Relaxed surfaces of Si3P4 (Pmn21)

Miller indices refer to the conventional cell with roughly a = 7.2 Å, b = 6.3 Å, c = 5.9 Å. A slab's termination, or an adsorbate's site, needn't be the most stable one. Unless it was free, the lattice is the bulk crystal's, which may come from another functional.

A (010) slab (16 P and 12 Si atoms), relaxed in r2SCAN:
28
Lattice="5.9798 0 0 0 7.1957 0 0 0 24.3021" pbc="T T F"
P 3.633 0 6.705
P 3.783 3.598 6.93
Si 5.865 3.598 7.636
P 0.749 1.62 7.905
P 0.749 5.575 7.905
Si 3.064 1.68 7.997
Si 3.064 5.515 7.997
Si 5.958 1.795 10.06
Si 5.958 5.4 10.06
P 3.692 1.932 10.164
P 3.692 5.264 10.164
Si 3.018 0 11.08
P 0.882 3.598 11.118
P 0.735 0 11.222
P 3.725 3.598 13.08
P 3.872 0 13.184
Si 0.029 3.598 13.222
P 0.702 1.666 14.139
P 0.702 5.53 14.139
Si 2.968 1.803 14.242
Si 2.968 5.393 14.242
Si 0.074 1.918 16.305
Si 0.074 5.278 16.305
P 3.739 1.977 16.397
P 3.739 5.218 16.397
Si 2.875 0 16.666
P 0.793 0 17.372
P 0.643 3.598 17.597

A (100) slab (32 P and 24 Si atoms), relaxed in r2SCAN:
56
Lattice="6.259 0 0 0 11.9597 0 0 0 28.1113" pbc="T T F"
P 6.014 11.505 6.919
P 0.177 9.376 7.123
Si 1.383 0.764 7.763
P 1.895 4.857 7.877
P 2.771 11.151 8.097
P 4.412 2.287 8.483
P 3.836 7.972 8.5
Si 1.84 9.165 8.604
Si 4.701 0.046 8.692
Si 2.192 2.816 8.682
Si 3.308 5.871 9.11
P 5.099 5.234 10.345
Si 5.025 8.809 10.324
P 0.921 8.046 10.357
P 1.053 2.102 10.532
Si 5.205 2.961 10.455
P 5.434 11.039 10.57
P 2.043 11.167 12.084
P 2.048 5.178 12.183
Si 2.032 8.869 12.18
Si 2.163 2.912 12.327
Si 4.168 5.927 12.289
P 4.169 8.197 12.312
Si 4.182 11.848 12.271
P 4.284 2.173 12.358
P 5.275 5.022 14.04
P 0.953 8.16 14.035
Si 1.103 11.874 14.015
P 0.953 2.18 14.076
Si 1.103 5.895 14.097
P 5.275 11.001 14.071
P 4.169 2.217 15.8
Si 4.182 5.868 15.84
P 4.284 8.152 15.754
Si 2.163 8.892 15.784
Si 4.168 11.907 15.823
Si 2.032 2.889 15.932
P 2.048 11.158 15.929
P 2.043 5.187 16.027
P 5.434 5.059 17.542
P 1.053 8.082 17.58
Si 5.205 8.941 17.657
P 0.921 2.066 17.754
Si 5.025 2.83 17.788
P 5.099 11.214 17.766
Si 3.308 11.851 19.001
Si 4.701 6.026 19.42
Si 2.192 8.796 19.429
Si 1.84 3.185 19.507
P 3.836 1.992 19.611
P 4.412 8.266 19.628
P 2.771 5.171 20.014
P 1.895 10.837 20.235
Si 1.383 6.744 20.348
P 0.177 3.396 20.988
P 6.014 5.526 21.192

A (110) slab (24 P and 18 Si atoms), relaxed in r2SCAN:
42
Lattice="5.9798 0 0 0 9.5369 0 0 0 27.0416" pbc="T T F"
P 0.901 2.065 6.849
P 3.694 0.234 7.137
Si 5.752 0.408 7.651
P 0.785 5.491 7.915
P 3.746 3.314 8.333
Si 0.083 3.36 8.412
Si 2.879 5.304 8.61
Si 3.005 8.978 9.06
P 0.76 8.88 9.33
Si 0.052 6.786 9.616
P 3.773 6.935 9.667
P 0.715 2.646 10.449
Si 2.984 2.714 10.404
P 3.864 0.672 10.761
P 0.872 6.15 11.625
P 3.695 4.215 11.93
Si 5.969 4.092 11.987
P 0.672 0.084 12.574
Si 2.951 0.049 12.737
P 3.693 7.459 12.994
Si 5.966 7.569 13.158
Si 2.976 3.361 13.883
P 0.703 3.471 14.048
Si 5.941 1.344 14.304
P 3.662 1.309 14.468
P 0.705 6.715 15.112
Si 2.979 6.838 15.054
P 3.862 4.78 15.416
P 0.874 0.721 16.281
Si 5.974 8.216 16.637
P 3.705 8.284 16.593
P 0.783 3.995 17.374
Si 3.042 4.144 17.425
P 3.75 2.05 17.712
Si 0.015 1.952 17.982
Si 5.869 5.626 18.431
Si 3.073 7.57 18.63
P 0.756 7.616 18.708
P 3.775 5.439 19.127
Si 2.762 0.985 19.39
P 0.704 1.159 19.905
P 3.891 8.865 20.192
